Relaxed structures: Sr3Ta on amorphous SiO2

The learned potential PET-MAD made the oxide and the electrode by melting and quenching. DFT then relaxed the atoms toward forces of 0.1 eV/Å.

A periodic stack of oxide and electrode (O68Si34Sr20Ta6), relaxed in r2SCAN:
128
Lattice="10.5 0 0 0 10.5 0 0 0 27.1814" pbc="T T T"
O 4.958 1.818 0.345
Si 9.301 7.754 0.964
O 7.864 8.497 1.119
O 2.893 0.595 1.236
Si 6.359 9.067 1.237
O 10.374 8.768 1.591
O 9.575 6.342 1.737
O 6.179 0.086 1.899
Si 5.45 1.539 1.859
O 5.608 7.948 2.123
O 0.763 0.538 2.356
O 6.108 2.899 2.54
O 1.632 6.095 2.709
Si 2.312 0.991 2.754
Si 10.363 9.817 2.789
O 4.12 1.819 2.921
O 3.817 4.513 2.979
Si 0.035 5.84 2.966
O 10.375 4.255 3.22
O 8.848 10.28 3.217
Si 4.76 3.3 3.446
O 1.752 2.379 3.502
Si 5.396 7.48 3.63
Si 2.885 5.69 3.676
O 3.889 6.957 3.808
O 2.863 10.362 3.841
Si 0.359 2.994 4.13
O 0.477 9.179 4.147
O 9.51 2.077 4.197
O 6.458 6.385 4.246
O 10.04 6.66 4.276
Si 8.674 0.748 4.513
O 5.661 8.789 4.562
O 7.091 0.941 4.827
O 5.024 3.457 5.016
O 2.326 5.285 5.121
Si 3.132 10.313 5.431
O 4.382 0.867 5.673
O 0.696 3.346 5.669
Si 0.3 9.635 5.679
O 9.412 0.016 5.811
Si 6.879 6.299 5.831
Si 9.917 6.827 5.876
Si 5.981 0.864 6.02
Si 5.312 8.691 6.15
O 1.644 10.455 6.133
O 8.313 6.951 6.193
O 3.713 8.965 6.191
O 6.854 4.765 6.297
Si 5.647 3.686 6.513
Si 1.482 4.614 6.458
O 0.008 8.251 6.479
O 0.128 5.638 6.644
O 5.794 7.236 6.673
O 6.202 9.922 6.813
O 6.276 2.184 6.915
O 4.765 4.054 7.76
Sr 8.439 9.37 8.507
Sr 10.389 2.845 9.063
Sr 3.284 5.365 9.105
Sr 5.672 2.365 9.444
Sr 2.068 9.582 9.992
Sr 9.999 6.582 11.72
Sr 5.625 9.881 12.005
Sr 9.48 0.336 12.422
Sr 2.599 2.52 12.407
Sr 6.866 3.713 13.037
Sr 3.246 6.13 13.439
Ta 6.996 0.668 14.81
Sr 7.121 7.653 14.804
Sr 2.801 9.807 14.969
Ta 4.923 1.955 15.237
Sr 10.144 4.043 15.48
Ta 3.006 3.441 15.873
Ta 5.255 4.81 15.896
Ta 7.116 2.76 16.5
Sr 9.622 10.29 16.664
Sr 2.685 6.234 17.704
Ta 4.865 3.312 17.838
Sr 5.771 10.293 17.901
Sr 7.295 5.967 18.42
Sr 1.836 2.005 18.738
Si 0.269 9.257 19.686
O 7.537 10.339 19.742
Sr 7.925 2.163 19.812
O 0.428 0.382 20.379
O 6.934 7.846 20.425
O 1.641 8.631 20.485
O 9.487 8.71 20.674
Si 7.938 9.184 20.747
O 2.75 6.302 20.988
O 4.318 8.329 21.035
O 5.311 5.844 21.104
Si 5.658 7.435 21.349
Si 2.742 7.91 21.357
O 1.21 2.45 21.58
O 3.392 3.886 21.765
Si 3.88 5.423 21.783
Si 0.637 0.934 21.866
O 7.579 9.59 22.311
Si 2.031 3.466 22.555
O 9.84 0.866 22.904
O 6.068 7.601 22.902
O 1.565 0.106 22.955
O 1.144 4.772 22.967
O 2.519 8.007 22.973
O 3.981 5.91 23.34
Si 6.938 8.799 23.562
O 2.39 2.699 23.928
Si 0.321 0.139 24.057
Si 3.181 7.088 24.143
O 10.085 6.413 24.361
Si 0.831 5.371 24.465
O 8.06 8.131 24.512
O 5.929 9.707 24.459
O 10.427 9.182 24.628
O 2.059 6.292 25.004
Si 9.565 7.831 24.996
O 0.581 1.249 25.224
O 4.037 8.003 25.16
Si 1.515 2.595 25.295
O 0.695 4.02 25.408
Si 4.84 9.341 25.614
O 3.796 0.057 25.918
O 2.56 2.37 26.5
O 9.596 7.575 26.581
O 5.666 9.07 26.973
Si 3.516 1.189 27.056
